Relaxed structures: Ta2Nb10Sn3As

In Ta2Nb10Sn3As, one Sn atom in 6 (next to 12 Nb) was replaced by Ga or Sb. All runs used one cell of 32 atoms, in which the atoms and the lattice relaxed.

Ta2Nb10Sn3As (Pmmm), relaxed in r2SCAN:
{"group": "Pmmm", "cell": {"a": 5.24, "b": 5.283, "c": 10.52}, "sites": [["As", "1f", 0.5, 0.5, 0], ["Nb", "2n", 0, 0.2478, 0.5], ["Nb", "2s", 0.5, 0, 0.1202], ["Nb", "2s", 0.5, 0, 0.376], ["Nb", "4x", 0.2529, 0.5, 0.241], ["Sn", "1h", 0.5, 0.5, 0.5], ["Sn", "2q", 0, 0, 0.2502], ["Ta", "2m", 0, 0.2525, 0]]}

Ta2Nb10Sn3As (Pmmm), relaxed in PBEsol:
{"group": "Pmmm", "cell": {"a": 5.203, "b": 5.238, "c": 10.432}, "sites": [["As", "1f", 0.5, 0.5, 0], ["Nb", "2n", 0, 0.2488, 0.5], ["Nb", "2s", 0.5, 0, 0.1202], ["Nb", "2s", 0.5, 0, 0.3759], ["Nb", "4x", 0.2537, 0.5, 0.2411], ["Sn", "1h", 0.5, 0.5, 0.5], ["Sn", "2q", 0, 0, 0.2506], ["Ta", "2m", 0, 0.2526, 0]]}

Ta2Nb10Sn3As (Pmmm), relaxed in HSE06:
{"group": "Pmmm", "cell": {"a": 5.21, "b": 5.267, "c": 10.497}, "sites": [["As", "1f", 0.5, 0.5, 0], ["Nb", "2n", 0, 0.2464, 0.5], ["Nb", "2s", 0.5, 0, 0.12], ["Nb", "2s", 0.5, 0, 0.3768], ["Nb", "4x", 0.253, 0.5, 0.2408], ["Sn", "1h", 0.5, 0.5, 0.5], ["Sn", "2q", 0, 0, 0.2507], ["Ta", "2m", 0, 0.2522, 0]]}

Ta2Nb10Sn3As (Pmmm), relaxed in HSEsol:
{"group": "Pmmm", "cell": {"a": 5.174, "b": 5.228, "c": 10.425}, "sites": [["As", "1f", 0.5, 0.5, 0], ["Nb", "2n", 0, 0.2462, 0.5], ["Nb", "2s", 0.5, 0, 0.1198], ["Nb", "2s", 0.5, 0, 0.3768], ["Nb", "4x", 0.2534, 0.5, 0.241], ["Sn", "1h", 0.5, 0.5, 0.5], ["Sn", "2q", 0, 0, 0.2506], ["Ta", "2m", 0, 0.2521, 0]]}

Ga substituting for Sn (next to 12 Nb) in Ta2Nb10Sn3As (Pmmm), 1 in 6, relaxed in r2SCAN:
{"group": "Fmmm", "cell": {"a": 10.439, "b": 10.543, "c": 20.969}, "sites": [["As", "8i", 0, 0, 0.2486], ["Ga", "4a", 0, 0, 0], ["Nb", "16m", 0, 0.2434, 0.0604], ["Nb", "16m", 0, 0.2479, 0.3104], ["Nb", "16n", 0.123, 0, 0.1266], ["Nb", "16n", 0.1236, 0, 0.3703], ["Nb", "16o", 0.2433, 0.1238, 0], ["Sn", "4b", 0, 0, 0.5], ["Sn", "16j", 0.25, 0.25, 0.1248], ["Ta", "16k", 0.25, 0.1239, 0.25]]}

Ga substituting for Sn (next to 12 Nb) in Ta2Nb10Sn3As (Pmmm), 1 in 6, relaxed in PBEsol:
{"group": "Fmmm", "cell": {"a": 10.373, "b": 10.447, "c": 20.8}, "sites": [["As", "8i", 0, 0, 0.2487], ["Ga", "4a", 0, 0, 0], ["Nb", "16m", 0, 0.2437, 0.0607], ["Nb", "16m", 0, 0.2484, 0.3104], ["Nb", "16n", 0.1224, 0, 0.1267], ["Nb", "16n", 0.1229, 0, 0.3705], ["Nb", "16o", 0.2434, 0.1232, 0], ["Sn", "4b", 0, 0, 0.5], ["Sn", "16j", 0.25, 0.25, 0.1246], ["Ta", "16k", 0.25, 0.1239, 0.25]]}

Ga substituting for Sn (next to 12 Nb) in Ta2Nb10Sn3As (Pmmm), 1 in 6, relaxed in HSE06:
{"group": "Fmmm", "cell": {"a": 10.386, "b": 10.531, "c": 20.895}, "sites": [["As", "8i", 0, 0, 0.2487], ["Ga", "4a", 0, 0, 0], ["Nb", "16m", 0, 0.2433, 0.0598], ["Nb", "16m", 0, 0.248, 0.3103], ["Nb", "16n", 0.1233, 0, 0.1269], ["Nb", "16n", 0.124, 0, 0.3703], ["Nb", "16o", 0.2433, 0.1244, 0], ["Sn", "4b", 0, 0, 0.5], ["Sn", "16j", 0.25, 0.25, 0.1246], ["Ta", "16k", 0.25, 0.1239, 0.25]]}

Ga substituting for Sn (next to 12 Nb) in Ta2Nb10Sn3As (Pmmm), 1 in 6, relaxed in HSEsol:
{"group": "Fmmm", "cell": {"a": 10.305, "b": 10.456, "c": 20.753}, "sites": [["As", "8i", 0, 0, 0.2489], ["Ga", "4a", 0, 0, 0], ["Nb", "16m", 0, 0.2438, 0.0596], ["Nb", "16m", 0, 0.2485, 0.3102], ["Nb", "16n", 0.1232, 0, 0.127], ["Nb", "16n", 0.124, 0, 0.3704], ["Nb", "16o", 0.2435, 0.1246, 0], ["Sn", "4b", 0, 0, 0.5], ["Sn", "16j", 0.25, 0.25, 0.1246], ["Ta", "16k", 0.25, 0.1239, 0.25]]}

Sb substituting for Sn (next to 12 Nb) in Ta2Nb10Sn3As (Pmmm), 1 in 6, relaxed in r2SCAN:
{"group": "Fmmm", "cell": {"a": 10.486, "b": 10.562, "c": 21.002}, "sites": [["As", "8i", 0, 0, 0.2499], ["Nb", "16m", 0, 0.2496, 0.062], ["Nb", "16m", 0, 0.2498, 0.3102], ["Nb", "16n", 0.1232, 0, 0.3707], ["Nb", "16n", 0.1237, 0, 0.129], ["Nb", "16o", 0.2492, 0.1249, 0], ["Sb", "4a", 0, 0, 0], ["Sn", "4b", 0, 0, 0.5], ["Sn", "16j", 0.25, 0.25, 0.1248], ["Ta", "16k", 0.25, 0.1234, 0.25]]}

Sb substituting for Sn (next to 12 Nb) in Ta2Nb10Sn3As (Pmmm), 1 in 6, relaxed in PBEsol:
{"group": "Fmmm", "cell": {"a": 10.412, "b": 10.471, "c": 20.83}, "sites": [["As", "8i", 0, 0, 0.2498], ["Nb", "16m", 0, 0.2496, 0.0621], ["Nb", "16m", 0, 0.2497, 0.3103], ["Nb", "16n", 0.1228, 0, 0.3708], ["Nb", "16n", 0.1233, 0, 0.1289], ["Nb", "16o", 0.2493, 0.1244, 0], ["Sb", "4a", 0, 0, 0], ["Sn", "4b", 0, 0, 0.5], ["Sn", "16j", 0.25, 0.25, 0.1246], ["Ta", "16k", 0.25, 0.1234, 0.25]]}

Sb substituting for Sn (next to 12 Nb) in Ta2Nb10Sn3As (Pmmm), 1 in 6, relaxed in HSE06:
{"group": "Fmmm", "cell": {"a": 10.433, "b": 10.531, "c": 20.937}, "sites": [["As", "8i", 0, 0, 0.2498], ["Nb", "16m", 0, 0.2489, 0.0617], ["Nb", "16m", 0, 0.2496, 0.3102], ["Nb", "16n", 0.1232, 0, 0.3708], ["Nb", "16n", 0.1239, 0, 0.1289], ["Nb", "16o", 0.2487, 0.1253, 0], ["Sb", "4a", 0, 0, 0], ["Sn", "4b", 0, 0, 0.5], ["Sn", "16j", 0.25, 0.25, 0.1246], ["Ta", "16k", 0.25, 0.1236, 0.25]]}

Sb substituting for Sn (next to 12 Nb) in Ta2Nb10Sn3As (Pmmm), 1 in 6, relaxed in HSEsol:
{"group": "Fmmm", "cell": {"a": 10.354, "b": 10.459, "c": 20.807}, "sites": [["As", "8i", 0, 0, 0.2498], ["Nb", "16m", 0, 0.2491, 0.0616], ["Nb", "16m", 0, 0.2496, 0.3101], ["Nb", "16n", 0.1228, 0, 0.3707], ["Nb", "16n", 0.1236, 0, 0.1289], ["Nb", "16o", 0.2488, 0.1255, 0], ["Sb", "4a", 0, 0, 0], ["Sn", "4b", 0, 0, 0.5], ["Sn", "16j", 0.25, 0.25, 0.1247], ["Ta", "16k", 0.25, 0.1237, 0.25]]}
